Relaxed structures: amorphous Sn66Ga19Mg8W7 oxide

A learned potential made each cell by melting and quenching, and DFT then relaxed it at 0 K.

A cell of the glass, with its volume free (Ga6Mg3O64Sn23W2), relaxed in r2SCAN+rVV10:
98
Lattice="10.6571 0 0 0 10.6571 0 0 0 10.6571" pbc="T T T"
Sn 2.47 5.353 0.002
Ga 9.301 2.753 0.061
Mg 5.831 3.517 0.078
O 2.89 0.42 0.239
O 7.525 2.326 0.248
O 2.833 3.355 0.619
Mg 2.33 8.38 0.65
O 9.019 4.551 0.667
O 0.648 9.434 0.866
O 5.353 10.12 0.937
Sn 6.993 0.625 1.048
O 0.173 2.059 1.041
O 9.168 7.1 0.979
O 6.418 6.759 1.061
O 4.913 1.835 1.526
O 3.055 6.699 1.573
Ga 9.795 8.728 1.653
O 8.537 10.153 1.8
O 6.194 4.186 1.942
Sn 7.789 5.412 1.951
Sn 4.924 7.676 2.031
W 3.85 0.289 2.135
Sn 1.64 2.916 2.176
O 1.432 4.903 2.205
O 3.433 9.166 2.267
O 2.287 1.038 2.622
O 7.175 1.493 2.914
O 6.143 8.764 3.216
Sn 5.586 2.829 3.275
O 8.913 4.046 3.293
Ga 8.755 0.509 3.447
O 9.751 7.948 3.374
Sn 2.665 5.849 3.461
O 3.513 3.197 3.599
O 4.628 6.319 3.644
O 4.765 0.498 3.682
O 7.428 6.199 3.766
O 10.47 10.436 3.762
O 0.882 2.926 4.058
Sn 7.908 8.103 4.187
O 1.98 7.504 4.264
O 9.309 1.868 4.698
W 9.93 3.856 4.735
O 10.55 5.525 4.737
O 7.807 10.069 4.674
O 6.089 3.791 4.937
Sn 0.237 7.562 5.113
Sn 5.788 9.862 5.142
O 2.586 4.989 5.301
Sn 5.915 5.802 5.258
Sn 2.528 2.929 5.425
Sn 0.079 0.455 5.563
O 6.441 7.866 5.641
O 3.97 9.353 5.612
O 2.006 0.931 5.935
O 6.08 1.041 5.94
O 9.072 7.785 5.877
Mg 7.899 1.965 6.079
O 8.835 3.859 6.183
O 0.8 9.265 6.287
O 0.735 3.315 6.45
O 7.284 5.782 6.829
O 4.719 5.982 6.817
O 3.739 2.825 6.946
O 0.789 6.655 6.947
O 9.426 0.857 7.007
Sn 2.821 6.171 6.953
Sn 2.755 9.921 7.021
O 7.216 9.572 7.388
Sn 7.856 7.612 7.509
Sn 5.283 1.844 7.578
O 7.111 2.604 7.762
O 2.805 8.021 7.861
Sn 8.01 4.405 8.101
O 4.371 10.602 8.2
Sn 0.792 3.661 8.404
Sn 0.731 8.097 8.386
O 2.385 4.917 8.459
Sn 8.6 10.51 8.486
O 9.458 8.669 8.607
O 9.14 6.092 8.651
O 1.411 9.985 8.758
O 9.533 3.269 8.879
O 6.347 7.691 8.936
O 1.636 1.981 9.122
O 4.945 2.27 9.484
Sn 5.367 9.387 9.514
O 6.83 4.816 9.631
O 7.035 10.488 9.795
O 9.594 0.764 9.94
Ga 3.268 2.058 10.037
Ga 5.755 6.287 9.967
O 1.169 7.115 10.13
O 0.626 4.607 10.245
O 4.388 5.152 10.294
Sn 0.84 0.461 10.413
Ga 9.923 5.959 10.378
O 4.246 8.08 10.528

A cell of the glass, with its volume free (Ga6Mg3O65Sn22W3), relaxed in r2SCAN+rVV10:
99
Lattice="10.6653 0 0 0 10.6653 0 0 0 10.6653" pbc="T T T"
Sn 3.403 1.559 0.147
O 1.959 3.124 0.124
O 9.844 6.849 0.133
O 6.062 5.137 0.182
O 9.911 9.555 0.272
Sn 1.967 5.299 0.4
O 5.035 0.401 0.462
O 4.929 7.973 0.59
O 7.875 0.902 0.778
O 4.5 3.144 0.804
Sn 8.483 2.83 0.953
O 8.825 4.725 1.128
O 7.623 7.692 1.179
Sn 0.757 1.718 1.443
O 3.733 5.626 1.587
Sn 9.571 8.056 1.721
O 1.017 8.479 1.819
W 5.16 4.401 1.905
O 2.683 1.511 2.01
O 6.708 3.009 1.958
Sn 6.305 0.965 2.072
O 1.238 5.394 2.222
Sn 5.915 7.874 2.354
O 10.048 2.798 2.495
O 6.621 9.753 2.571
O 6.314 5.772 2.668
O 0.409 0.253 2.794
Sn 10.186 4.738 3.088
O 9.314 6.523 3.109
Mg 2.783 6.622 3.171
O 4.892 1.297 3.386
O 9.439 9.163 3.393
O 4.542 3.973 3.555
O 4.362 7.794 3.656
W 0.913 9.393 3.704
Ga 3.089 1.159 3.828
O 2.595 9.994 3.839
O 7.493 1.134 3.979
O 8.425 4.184 4.023
O 1.906 2.5 4.162
O 1.265 7.496 4.154
O 7.003 7.865 4.154
Sn 7.631 5.969 4.359
Sn 7.774 9.76 4.386
Mg 8.533 2.499 4.944
O 0.45 4.646 4.956
Ga 5.656 1.281 5.094
O 3.18 5.996 5.164
O 0.393 9.574 5.403
O 5.807 5.845 5.534
Ga 1.291 6.203 5.538
O 6.033 10.175 5.462
Sn 4.413 4.368 5.607
O 3.86 1.187 5.697
Sn 4.704 7.65 5.712
O 9.99 1.526 5.752
Sn 0.989 2.661 5.838
O 5.943 3.015 5.806
O 8.719 6.322 5.96
O 8.472 9.85 6.331
O 3.216 8.901 6.481
O 2.845 3.732 6.698
O 8.393 3.457 6.856
O 6.334 8.159 6.871
O 1.478 0.877 6.976
Sn 10.348 10.439 7.06
Sn 3.291 0.18 7.314
O 1.23 6.671 7.307
Ga 6.752 10.019 7.278
O 6.79 1.306 7.462
Sn 7.88 7.079 7.527
O 0.485 3.249 7.676
W 6.951 3.042 7.757
O 4.083 6.889 7.799
O 5.612 4.351 7.948
Ga 2.511 7.972 8.039
O 5.028 10.301 8.105
O 9.416 8.106 8.213
O 1.004 9.287 8.347
O 9.423 0.684 8.567
Sn 2.187 3.536 8.637
O 3.397 1.847 8.8
Mg 9.701 2.647 8.76
O 8.722 5.542 8.763
Sn 10.565 6.579 8.882
Sn 5.043 5.846 9.198
O 6.656 7.028 9.208
O 7.152 9.712 9.251
O 7.692 3.009 9.436
O 3.213 9.267 9.484
O 0.699 4.85 9.558
O 3.346 4.926 9.589
Sn 5.226 9.41 9.916
O 1.667 7.224 9.973
Ga 8.64 10.518 10.018
Sn 1.262 9.223 10.43
O 1.615 0.486 10.649
O 10.079 2.175 10.636
Sn 7.921 6.076 10.63

A cell of the glass, with its volume free (Ga8Mg2O66Sn23W2), relaxed in r2SCAN+rVV10:
101
Lattice="11.0182 0 0 0 11.0182 0 0 0 11.0182" pbc="T T T"
O 5.805 2.623 0.136
O 2.204 10.562 0.25
Sn 6.75 0.676 0.398
O 2.739 7.472 0.392
Ga 3.812 9.46 0.357
W 6.08 4.365 0.511
O 1.315 4.854 0.452
Sn 7.259 7.885 0.62
O 7.816 9.883 0.589
O 9.569 3.817 0.788
O 4.536 5.135 0.899
O 5.318 7.984 0.885
O 7.547 5.853 1.007
O 5.045 10.815 1.088
O 10.543 0.146 1.549
O 10.766 8.588 1.481
Sn 9.722 1.923 1.595
Ga 9.288 9.797 1.826
Mg 1.225 10.074 1.902
O 7.736 1.266 2.031
Sn 3.849 7.005 1.987
O 0.624 2.536 2.211
O 6.742 3.897 2.167
O 3.378 9.054 2.189
O 8.24 8.108 2.391
Sn 1.312 4.474 2.489
Sn 8.601 4.708 2.455
O 2.977 3.264 2.647
O 10.47 5.53 2.74
O 1.952 6.386 2.846
Sn 0.12 7.418 3.013
Sn 4.549 10.486 3.098
O 9.225 2.979 3.312
O 5.298 1.317 3.442
O 4.803 6.089 3.377
O 2.485 0.136 3.46
O 8.922 10.489 3.644
Ga 7.245 0.745 3.724
Ga 4.377 2.883 3.701
O 0.97 9.055 3.727
O 6.409 10.078 3.837
Sn 1.57 1.925 3.925
O 7.889 5.373 4.302
Sn 8.051 8.839 4.329
O 1.06 3.897 4.477
O 9.695 7.534 4.47
O 4.096 9.173 4.668
O 5.476 3.799 4.819
Sn 5.958 5.784 4.896
O 0.095 1.266 5.082
O 3.2 2.288 5.118
O 6.622 7.68 5.093
Sn 2.211 9.665 5.087
Mg 9.419 2.295 5.23
O 7.533 1.729 5.253
Sn 9.299 5.952 5.635
Ga 5.208 8.482 6.14
O 9.779 4.051 6.171
O 0.191 6.205 6.192
O 4.655 6.679 6.268
O 8.619 8.984 6.334
O 2.071 0.16 6.399
Sn 6.137 2.609 6.371
Sn 0.837 4.267 6.443
O 1.338 8.759 6.649
O 5.133 0.854 6.755
O 2.482 5.208 6.819
O 6.367 4.822 6.868
Ga 0.368 0.859 6.983
Sn 3.226 1.733 7.053
O 3.909 9.503 7.106
O 9.639 1.305 7.187
O 1.328 2.531 7.389
O 8.415 6.385 7.375
O 4.49 3.209 7.534
Sn 4.277 5.195 7.544
Ga 0.559 7.316 7.576
O 6.401 9.083 7.559
O 7.33 2.709 7.957
W 8.427 8.668 8.133
Sn 7.861 4.679 8.3
Sn 2.328 9.557 8.331
O 10.113 8.054 8.407
Sn 5.215 10.535 8.351
O 0.779 10.825 8.668
O 3.265 0.756 8.842
Sn 8.582 1.38 8.817
O 8.679 10.296 8.765
O 1.798 7.701 8.895
O 9.394 3.634 9.017
O 0.678 5.302 8.966
O 6.512 0.544 9.412
O 3.951 5.563 9.401
O 7.645 7.815 9.641
O 4.065 9.362 9.569
O 6.636 4.909 9.825
Ga 1.677 0.796 10.056
Sn 2.217 6.132 10.087
Sn 10.904 3.964 10.263
O 0.494 2.114 10.373
O 8.602 1.465 10.756

A cell of the glass, with its volume free (Ga6Mg3O67Sn23W3), relaxed in r2SCAN+rVV10:
102
Lattice="10.7348 0 0 0 10.7348 0 0 0 10.7348" pbc="T T T"
O 9.156 2.93 0.041
O 4.779 7.746 0.23
O 1.663 9.812 0.221
O 7.12 0.221 0.526
O 4.336 10.675 0.466
Mg 0.466 2.685 0.639
Sn 6.104 9.177 0.641
O 3.916 5.325 0.681
O 7.79 7.98 0.665
O 7.301 5.214 0.777
O 1.642 7.127 0.847
Sn 0.128 8.637 1.059
O 2.05 1.456 1.279
O 5.99 2.282 1.331
O 9.87 10.431 1.254
O 9.846 6.606 1.352
Ga 3.465 7.019 1.479
W 2.912 10.671 1.586
Sn 4.615 3.767 1.755
W 8.164 6.256 1.94
O 2.986 8.802 2.231
Sn 6.922 0.802 2.508
O 0.358 3.148 2.536
O 5.704 9.789 2.53
O 8.703 1.647 2.653
O 10.529 8.539 3.039
O 3.176 3.483 3.091
O 6.003 4.198 3.142
O 8.646 4.968 3.114
O 4.168 6.33 3.123
O 7.075 7.176 3.11
O 3.618 0.569 3.182
O 1.306 10.51 3.221
O 8.079 9.966 3.263
Sn 9.98 10.621 3.422
Mg 1.81 2.005 3.486
Sn 9.491 3.195 3.658
O 1.496 6.486 3.72
Sn 1.695 8.45 3.864
O 5.877 1.241 4.166
Mg 5.808 5.954 4.178
Sn 2.877 5.177 4.255
Sn 4.84 10.133 4.378
O 10.574 1.567 4.531
Ga 7.855 8.629 4.544
Ga 5.893 3.089 4.653
O 3.471 8.719 4.875
O 8.851 7.073 5.014
O 7.733 3.002 5.102
O 4.608 4.511 5.299
O 1.731 4.021 5.418
O 9.987 4.033 5.431
O 6.239 9.002 5.363
O 9.467 9.658 5.363
O 2.228 1.488 5.882
O 1.137 8.47 5.856
O 6.68 5.651 6.086
Ga 10.119 7.947 6.129
Sn 8.67 5.349 6.155
Sn 0.451 2.374 6.306
O 2.856 6.272 6.279
O 4.406 10.692 6.301
O 5.676 2.626 6.642
O 7.399 0.166 6.842
Sn 2.947 8.194 6.806
O 10.375 6.233 6.942
Sn 7.707 2.169 7.037
Sn 1.33 5.166 7.042
O 9.573 1.45 7.128
Sn 3.737 1.665 7.179
Sn 5.309 4.627 7.28
Ga 9.181 10.28 7.295
O 8.787 8.351 7.426
Sn 5.867 9.851 7.483
O 4.816 8.139 7.568
O 8.243 4.034 7.671
O 0.353 10.249 7.699
O 0.703 3.498 7.905
O 3.55 3.574 7.871
O 2.471 9.075 8.534
O 5.038 0.753 8.577
O 2.48 1.094 8.7
O 4.433 5.782 8.658
O 1.861 5.972 8.838
O 7.116 6.44 9.019
O 7.543 1.741 9.114
W 1.378 10.517 9.117
Ga 5.422 7.236 9.207
O 8.895 10.031 9.233
O 6.089 3.81 9.253
O 6.438 8.994 9.298
Sn 8.498 7.919 9.375
O 9.459 5.698 9.559
Sn 8.021 4.337 9.699
Sn 3.149 4.482 9.705
O 10.496 8.012 9.925
O 0.226 1.053 9.953
Sn 5.708 1.888 10.075
Sn 8.966 0.876 10.421
Sn 0.496 6 10.354
O 3.982 2.868 10.652
O 1.388 4.233 10.695

A cell of the glass, with its volume free (Ga6Mg3O64Sn23W2), relaxed in r2SCAN+rVV10:
98
Lattice="10.6829 0 0 0 10.6829 0 0 0 10.6829" pbc="T T T"
W 7.198 4.632 0.194
O 7.029 6.423 0.202
Sn 0.24 7.853 0.154
Sn 4.325 1.001 0.325
O 8.98 4.625 0.64
O 3.492 6.17 0.578
Sn 0.651 0.369 0.742
O 10.422 2.239 0.688
O 0.638 5.93 0.757
O 2.474 1.033 1.342
O 2.517 3.913 1.276
O 9.32 7.658 1.435
O 7.829 1.947 1.561
O 6.276 4.13 1.569
O 7.334 9.824 1.649
O 1.05 9.042 1.691
O 4.675 10.195 1.691
O 4.618 2.225 1.97
Sn 2.258 5.697 2.207
O 9.934 0.319 2.303
Sn 9.671 5.86 2.259
O 5.727 7.787 2.47
Sn 9.602 2.376 2.574
Sn 9.03 9.279 2.603
Sn 2.638 2.513 2.752
W 5.939 9.559 2.815
Sn 6.378 2.357 2.915
O 10.408 4.182 3.002
O 7.949 5.879 3.113
O 3.129 7.332 3.113
O 0.688 6.489 3.335
O 0.783 1.999 3.514
Sn 1.534 8.515 3.636
O 5.273 4.991 3.828
O 6.255 0.534 3.889
O 8.04 3.095 3.887
O 2.459 4.446 3.873
O 7.646 9.151 4.028
Sn 4.896 6.948 4.136
O 10.237 8.752 4.066
O 2.121 10.258 4.306
O 5.168 8.959 4.625
O 3.142 2.147 4.68
O 5.607 2.716 4.77
Mg 0.428 4.931 4.774
Sn 7.385 4.963 4.773
O 6.641 6.816 5.214
Sn 1.428 1.153 5.292
Sn 4.1 4.038 5.289
O 1.284 7.956 5.642
O 10.195 0.365 5.749
O 9.212 5.294 5.726
O 3.736 6.128 5.653
Ga 6.332 1.379 5.847
Sn 6.92 8.668 5.842
Ga 10.407 9.127 5.88
O 0.374 2.663 6.427
O 5.997 4.625 6.354
O 7.853 2.439 6.637
O 8.801 8.482 6.724
O 0.952 5.557 6.791
O 6.53 10.452 6.797
Sn 2.49 6.961 6.916
Ga 9.505 1.638 7.009
O 2.466 0.832 7.066
O 3.098 3.612 7.063
O 5.405 2.049 7.433
O 5.814 8.069 7.461
Sn 9.611 5.835 7.629
Ga 1.19 3.837 7.652
O 3.233 8.619 7.66
O 0.341 9.408 7.664
Sn 6.646 3.623 7.895
Ga 3.639 1.991 7.965
O 7.709 5.579 8.31
Sn 2.076 10.03 8.428
O 10.073 4.121 8.501
O 8.949 0.716 8.569
Sn 9.267 9.378 8.623
O 3.199 6.118 8.662
Sn 5.742 9.875 8.698
Sn 6.45 7.013 9.043
O 9.948 7.299 9.039
O 3.919 0.07 9.13
O 7.475 8.847 9.269
O 1.734 3.849 9.396
O 5.564 4.908 9.449
O 1.313 0.711 9.599
O 4.072 2.605 9.743
O 7.41 3.145 9.687
Ga 3.435 7.508 9.905
O 5.079 8.263 9.938
O 1.911 8.497 9.933
Sn 3.47 4.512 10.047
O 6.171 0.577 10.133
Mg 7.993 1.314 10.35
Mg 0.071 3.946 10.412
O 9.999 9.666 10.504

A cell of the glass, with its volume free (Ga8Mg3O67Sn23W2), relaxed in r2SCAN+rVV10:
103
Lattice="10.8078 0 0 0 10.8078 0 0 0 10.8078" pbc="T T T"
O 9.611 3.051 0.135
O 4.868 4.786 0.066
O 7.723 4.775 0.406
Sn 0.691 2.207 0.544
O 1.742 5.866 0.459
O 0.729 8.777 0.542
O 9.881 0.008 0.666
O 3.215 10.078 0.665
Sn 4.891 8.893 0.764
Sn 0.073 6.896 0.864
O 2.337 3.345 1.01
Ga 4.304 3.273 1.119
O 6.895 0.147 1.189
Sn 8.306 9.57 1.243
O 6.325 2.705 1.251
O 4.197 7.083 1.275
Sn 7.407 6.435 1.523
O 9.068 7.632 1.504
O 4.317 1.441 1.726
Sn 8.292 3.311 1.711
O 6.683 8.411 1.711
Ga 0.325 9.947 2.018
O 1.291 0.78 2.083
O 10.646 5.581 2.268
O 0.064 2.942 2.394
Sn 1.499 4.529 2.479
Sn 3.158 0.038 2.639
Mg 6.143 1.2 2.722
O 4.24 4.374 2.748
O 4.799 9.764 2.679
O 8.13 4.988 2.913
Ga 4.202 6.266 2.948
O 9.487 9.899 2.962
O 8.087 1.866 3.08
O 6.114 6.371 3.103
O 1.753 9.207 3.055
O 2.298 6.187 3.293
Ga 1.039 1.904 3.812
Mg 5.926 8.547 3.786
O 2.296 3.25 3.887
Sn 8.88 0.459 4.341
O 4.95 1.681 4.285
O 4.134 7.64 4.286
O 6.958 10.462 4.345
Ga 4.18 3.384 4.383
O 2.409 0.646 4.478
O 6.255 3.923 4.535
Sn 2.158 7.838 4.481
W 7.1 5.461 4.66
O 7.517 7.666 4.698
O 10.364 1.68 4.83
O 0.256 4.245 5.133
O 0.088 7.21 5.081
Mg 9.366 3.237 5.638
O 8.576 5.063 5.615
Sn 5.964 0.81 5.733
O 5.883 6.092 5.843
O 9.433 9.899 5.76
O 7.909 1.737 5.877
W 0.529 5.732 6.03
O 2.3 6.077 6.05
O 1.755 8.995 6.06
O 4.592 10.166 6.109
O 3.992 3.962 6.165
Sn 7.923 8.688 6.302
Sn 2.696 0.045 6.413
O 0.76 0.293 6.862
Ga 0.051 9.296 6.897
Sn 4.278 5.809 7.001
O 6.983 10.388 7.223
O 4.046 7.704 7.302
O 5.641 1.793 7.438
O 2.555 1.974 7.432
O 9.42 7.997 7.472
O 9.618 2.902 7.665
O 10.793 5.455 7.691
O 6.768 7.914 7.825
Sn 7.956 1.417 7.881
Sn 5.096 9.185 8.038
Sn 4.176 3.057 8.099
Sn 0.575 1.743 8.175
O 5.582 4.57 8.199
O 3.318 10.265 8.323
O 9.618 0.504 8.502
O 3.115 5.083 8.587
O 8.091 5.227 8.613
O 0.57 9.106 8.772
Sn 8.31 7.254 9.073
Sn 9.811 4.364 9.235
O 0.774 3.299 9.448
O 7.335 2.072 9.587
Ga 6.485 4.965 9.77
Ga 10.094 10.08 9.774
O 3.651 8.062 9.851
Sn 2.2 9.587 9.851
O 5.598 9.992 9.913
O 1.128 0.709 9.952
O 4.324 2.272 9.979
O 9.943 6.29 10.027
O 8.562 9.035 10.039
Sn 3.44 6.088 10.339
O 6.692 6.86 10.34
Sn 5.886 1.195 10.621
